Relaxed surfaces of BiSb2Te3 (P-3m1)

Miller indices refer to the conventional cell with roughly a = 4.4 Å, c = 24.4 Å. A slab's termination, or an adsorbate's site, needn't be the most stable one. Unless it was free, the lattice is the bulk crystal's, which may come from another functional.

A (0001) slab (2 Bi, 4 Sb and 6 Te atoms), relaxed in RPBE:
12
Lattice="4.376 0 0 -2.188 3.7897 0 0 0 35.7506" pbc="T T F"
Te 0 2.526 3.428
Bi 0 0 5.202
Te 2.188 1.263 7.33
Sb 0 2.526 9.334
Te 0 0 11.027
Sb 2.188 1.263 17.094
Sb 0 2.526 18.657
Te 0 0 24.723
Sb 2.188 1.263 26.416
Te 0 2.526 28.421
Bi 0 0 30.548
Te 2.188 1.263 32.323

A (0001) slab with N added as an adsorbate (6 Bi, 1 N, 12 Sb and 18 Te atoms), relaxed in RPBE with the first 30 atoms held:
37
Lattice="0 7.5795 0 -6.564 3.7897 0 0 0 35.7506" pbc="T T F"
Te -4.376 2.526 2.178
Te 0 2.526 2.178
Te -2.188 6.316 2.178
Bi 0 0 3.952
Bi -2.188 3.79 3.952
Bi -4.376 7.579 3.952
Te -2.188 1.263 6.08
Te -4.376 5.053 6.08
Te 0 5.053 6.08
Sb -4.376 2.526 8.084
Sb 0 2.526 8.084
Sb -2.188 6.316 8.084
Te 0 0 9.777
Te -2.188 3.79 9.777
Te -4.376 7.579 9.777
Sb -2.188 1.263 15.844
Sb -4.376 5.053 15.844
Sb 0 5.053 15.844
Sb -4.376 2.526 17.407
Sb 0 2.526 17.407
Sb -2.188 6.316 17.407
Te 0 0 23.473
Te -2.188 3.79 23.473
Te -4.376 7.579 23.473
Sb -2.188 1.263 25.166
Sb -4.376 5.053 25.166
Sb 0 5.053 25.166
Te -4.376 2.526 27.171
Te 0 2.526 27.171
Te -2.188 6.316 27.171
Bi -0.125 7.633 29.197
Bi -4.369 7.505 29.342
Bi -2.277 3.821 29.449
Te -2.231 8.823 31.048
N -6.257 10.45 31.266
Te -4.651 4.334 31.388
Te -6.357 8.395 31.493

A (0001) slab with N added as an adsorbate (6 Bi, 1 N, 12 Sb and 18 Te atoms, net moment 0.7 μB), relaxed in RPBE with the first 30 atoms held:
37
Lattice="0 7.5795 0 -6.564 3.7897 0 0 0 35.7506" pbc="T T F"
Sb -2.188 1.263 3.033
Sb -4.376 5.053 3.033
Sb 0 5.053 3.033
Sb -4.376 2.526 4.596
Sb 0 2.526 4.596
Sb -2.188 6.316 4.596
Te 0 0 10.663
Te -2.188 3.79 10.663
Te -4.376 7.579 10.663
Sb -2.188 1.263 12.356
Sb -4.376 5.053 12.356
Sb 0 5.053 12.356
Te -4.376 2.526 14.36
Te 0 2.526 14.36
Te -2.188 6.316 14.36
Te -4.376 2.526 25.118
Te 0 2.526 25.118
Te -2.188 6.316 25.118
Bi 0 0 26.892
Bi -2.188 3.79 26.892
Bi -4.376 7.579 26.892
Te -2.188 1.263 29.02
Te -4.376 5.053 29.02
Te 0 5.053 29.02
Sb -4.376 2.526 31.024
Sb 0 2.526 31.024
Sb -2.188 6.316 31.024
Te 0 0 32.717
Te -2.188 3.79 32.717
Te -4.376 7.579 32.717
Bi -6.369 3.903 16.385
Bi -2.032 3.922 16.558
Bi -4.187 7.65 16.56
Te -4.294 5.1 18.237
Te -0.228 5.404 18.557
Te -1.999 8.471 18.558
N -1.469 6.733 19.474

A (0001) slab with N added as an adsorbate (6 Bi, 1 N, 12 Sb and 18 Te atoms, net moment 1 μB), relaxed in RPBE with the first 30 atoms held:
37
Lattice="0 7.5795 0 -6.564 3.7897 0 0 0 35.7506" pbc="T T F"
Te -4.376 2.526 2.178
Te 0 2.526 2.178
Te -2.188 6.316 2.178
Bi 0 0 3.952
Bi -2.188 3.79 3.952
Bi -4.376 7.579 3.952
Te -2.188 1.263 6.08
Te -4.376 5.053 6.08
Te 0 5.053 6.08
Sb -4.376 2.526 8.084
Sb 0 2.526 8.084
Sb -2.188 6.316 8.084
Te 0 0 9.777
Te -2.188 3.79 9.777
Te -4.376 7.579 9.777
Sb -2.188 1.263 15.844
Sb -4.376 5.053 15.844
Sb 0 5.053 15.844
Sb -4.376 2.526 17.407
Sb 0 2.526 17.407
Sb -2.188 6.316 17.407
Te 0 0 23.473
Te -2.188 3.79 23.473
Te -4.376 7.579 23.473
Sb -2.188 1.263 25.166
Sb -4.376 5.053 25.166
Sb 0 5.053 25.166
Te -4.376 2.526 27.171
Te 0 2.526 27.171
Te -2.188 6.316 27.171
Bi -2.103 3.83 29.212
Bi -4.299 7.633 29.211
Bi -6.562 3.791 29.717
Te -2.31 1.349 31.115
Te -6.551 8.695 31.115
Te -3.794 5.389 31.459
N -5.502 4.405 31.563

A (0001) slab with N added as an adsorbate (6 Bi, 1 N, 12 Sb and 18 Te atoms, net moment 1.1 μB), relaxed in RPBE with the first 30 atoms held:
37
Lattice="0 7.5795 0 -6.564 3.7897 0 0 0 35.7506" pbc="T T F"
Sb -2.188 1.263 3.033
Sb -4.376 5.053 3.033
Sb 0 5.053 3.033
Sb -4.376 2.526 4.596
Sb 0 2.526 4.596
Sb -2.188 6.316 4.596
Te 0 0 10.663
Te -2.188 3.79 10.663
Te -4.376 7.579 10.663
Sb -2.188 1.263 12.356
Sb -4.376 5.053 12.356
Sb 0 5.053 12.356
Te -4.376 2.526 14.36
Te 0 2.526 14.36
Te -2.188 6.316 14.36
Te -4.376 2.526 25.118
Te 0 2.526 25.118
Te -2.188 6.316 25.118
Bi 0 0 26.892
Bi -2.188 3.79 26.892
Bi -4.376 7.579 26.892
Te -2.188 1.263 29.02
Te -4.376 5.053 29.02
Te 0 5.053 29.02
Sb -4.376 2.526 31.024
Sb 0 2.526 31.024
Sb -2.188 6.316 31.024
Te 0 0 32.717
Te -2.188 3.79 32.717
Te -4.376 7.579 32.717
Bi -2.028 3.752 16.481
Bi -0.102 7.524 16.544
Bi -4.331 7.741 16.477
Te -2.179 1.288 18.321
Te -4.344 5.073 18.277
Te -6.538 8.842 18.321
N -4.215 5.159 20.195

A (0001) slab with N added as an adsorbate (6 Bi, 1 N, 12 Sb and 18 Te atoms), relaxed in RPBE with the first 30 atoms held:
37
Lattice="0 7.5795 0 -6.564 3.7897 0 0 0 35.7506" pbc="T T F"
Te -4.376 2.526 2.178
Te 0 2.526 2.178
Te -2.188 6.316 2.178
Bi 0 0 3.952
Bi -2.188 3.79 3.952
Bi -4.376 7.579 3.952
Te -2.188 1.263 6.08
Te -4.376 5.053 6.08
Te 0 5.053 6.08
Sb -4.376 2.526 8.084
Sb 0 2.526 8.084
Sb -2.188 6.316 8.084
Te 0 0 9.777
Te -2.188 3.79 9.777
Te -4.376 7.579 9.777
Sb -2.188 1.263 15.844
Sb -4.376 5.053 15.844
Sb 0 5.053 15.844
Sb -4.376 2.526 17.407
Sb 0 2.526 17.407
Sb -2.188 6.316 17.407
Te 0 0 23.473
Te -2.188 3.79 23.473
Te -4.376 7.579 23.473
Sb -2.188 1.263 25.166
Sb -4.376 5.053 25.166
Sb 0 5.053 25.166
Te -4.376 2.526 27.171
Te 0 2.526 27.171
Te -2.188 6.316 27.171
N -4.342 2.743 29.212
Bi -2.366 3.883 29.935
Bi -6.317 3.885 29.958
Bi -4.339 8.034 30.019
Te -4.336 5.267 31.74
Te -2.126 1.47 31.751
Te -6.557 9.043 31.752

A (0001) slab (6 Bi, 12 Sb and 18 Te atoms), relaxed in RPBE with the first 30 atoms held:
36
Lattice="0 7.5795 0 -6.564 3.7897 0 0 0 35.7506" pbc="T T F"
Te -4.376 2.526 2.178
Te 0 2.526 2.178
Te -2.188 6.316 2.178
Bi 0 0 3.952
Bi -2.188 3.79 3.952
Bi -4.376 7.579 3.952
Te -2.188 1.263 6.08
Te -4.376 5.053 6.08
Te 0 5.053 6.08
Sb -4.376 2.526 8.084
Sb 0 2.526 8.084
Sb -2.188 6.316 8.084
Te 0 0 9.777
Te -2.188 3.79 9.777
Te -4.376 7.579 9.777
Sb -2.188 1.263 15.844
Sb -4.376 5.053 15.844
Sb 0 5.053 15.844
Sb -4.376 2.526 17.407
Sb 0 2.526 17.407
Sb -2.188 6.316 17.407
Te 0 0 23.473
Te -2.188 3.79 23.473
Te -4.376 7.579 23.473
Sb -2.188 1.263 25.166
Sb -4.376 5.053 25.166
Sb 0 5.053 25.166
Te -4.376 2.526 27.171
Te 0 2.526 27.171
Te -2.188 6.316 27.171
Bi -6.563 3.79 29.326
Bi -2.187 3.79 29.321
Bi -4.375 7.58 29.321
Te -2.188 1.264 31.09
Te -4.374 5.054 31.09
Te 0.001 5.052 31.09

A (0001) slab (2 Bi, 4 Sb and 6 Te atoms), relaxed in r2SCAN+rVV10:
12
Lattice="4.3403 0 0 -2.1702 3.7588 0 0 0 35.9474" pbc="T T F"
Te 0 2.506 7.226
Bi 0 0 8.956
Te 2.17 1.253 11.034
Sb 0 2.506 12.979
Te 0 0 14.653
Sb 2.17 1.253 17.217
Sb 0 2.506 18.73
Te 0 0 21.294
Sb 2.17 1.253 22.968
Te 0 2.506 24.914
Bi 0 0 26.991
Te 2.17 1.253 28.722
